Relaxed crystal structures

MoBrCl3 (P-1), relaxed in r2SCAN+U+rVV10:
{"group": "P-1", "cell": {"a": 6.835, "b": 6.976, "c": 6.988, "alpha": 103.52, "beta": 107.92, "gamma": 115.81}, "sites": [["Mo", "2i", 0.2491, 0.2489, 0.0004], ["Br", "2i", 0.4754, 0.7073, 0.1915], ["Cl", "2i", 0.0195, 0.8099, 0.8259], ["Cl", "2i", 0.0305, 0.7656, 0.3007], ["Cl", "2i", 0.4631, 0.7316, 0.7011]]}

MoCl3 (P-62m), relaxed in vdW-DF3-opt2:
{"group": "P-62m", "cell": {"a": 6.154, "c": 5.825}, "sites": [["Mo", "2e", 0, 0, 0.2279], ["Cl", "3f", 0.329, 0, 0], ["Cl", "3g", 0.6951, 0, 0.5]]}

MoCl2 (C2/m), relaxed in r2SCAN+U+rVV10:
{"group": "C2/m", "cell": {"a": 12.939, "b": 3.541, "c": 7.079, "beta": 108.9}, "sites": [["Mo", "4i", 0.1193, 0, 0.0625], ["Cl", "4i", 0.6396, 0, 0.3161], ["Cl", "4i", 0.6341, 0, 0.8209]]}

MoCl2 (P-1), relaxed in r2SCAN+U+rVV10:
{"group": "P-1", "cell": {"a": 8.077, "b": 8.272, "c": 8.375, "alpha": 108.84, "beta": 108.35, "gamma": 106.82}, "sites": [["Mo", "2i", 0.0513, 0.1195, 0.3411], ["Mo", "2i", 0.1201, 0.3426, 0.0516], ["Mo", "2i", 0.3212, 0.0514, 0.1132], ["Cl", "2i", 0.065, 0.2198, 0.713], ["Cl", "2i", 0.1516, 0.4471, 0.3762], ["Cl", "2i", 0.228, 0.7163, 0.0687], ["Cl", "2i", 0.2974, 0.9352, 0.786], ["Cl", "2i", 0.3874, 0.1577, 0.4475], ["Cl", "2i", 0.4567, 0.3806, 0.1593]]}

MoCl2 (I4/mmm), relaxed in r2SCAN+U+rVV10:
{"group": "I4/mmm", "cell": {"a": 10.964, "c": 5.002}, "sites": [["Mo", "8h", 0.1473, 0.1473, 0], ["Cl", "8i", 0.3164, 0, 0], ["Cl", "8h", 0.3342, 0.3342, 0]]}

Mo3Cl7 (C2/m), relaxed in r2SCAN+U+rVV10:
{"group": "C2/m", "cell": {"a": 13.113, "b": 10.417, "c": 9.418, "beta": 124.58}, "sites": [["Mo", "8j", 0.1292, 0.1671, 0.968], ["Mo", "4h", 0, 0.3311, 0.5], ["Cl", "4i", 0.2479, 0, 0.9316], ["Cl", "4g", 0, 0.3222, 0], ["Cl", "8j", 0.9683, 0.162, 0.6542], ["Cl", "8j", 0.2729, 0.1756, 0.2875], ["Cl", "4i", 0.5301, 0, 0.3433]]}

MoCl2 (C2/m), relaxed in r2SCAN+U+rVV10:
{"group": "C2/m", "cell": {"a": 12.874, "b": 3.562, "c": 9.178, "beta": 136.53}, "sites": [["Mo", "4i", 0.143, 0, 0.0666], ["Cl", "4i", 0.7595, 0, 0.3351], ["Cl", "4i", 0.5679, 0, 0.8113]]}

MoCl2 (C2/m), relaxed in r2SCAN+U+rVV10:
{"group": "C2/m", "cell": {"a": 7.816, "b": 3.695, "c": 9.177, "beta": 143.36}, "sites": [["Mo", "2a", 0, 0, 0], ["Cl", "4i", 0.3922, 0, 0.748]]}
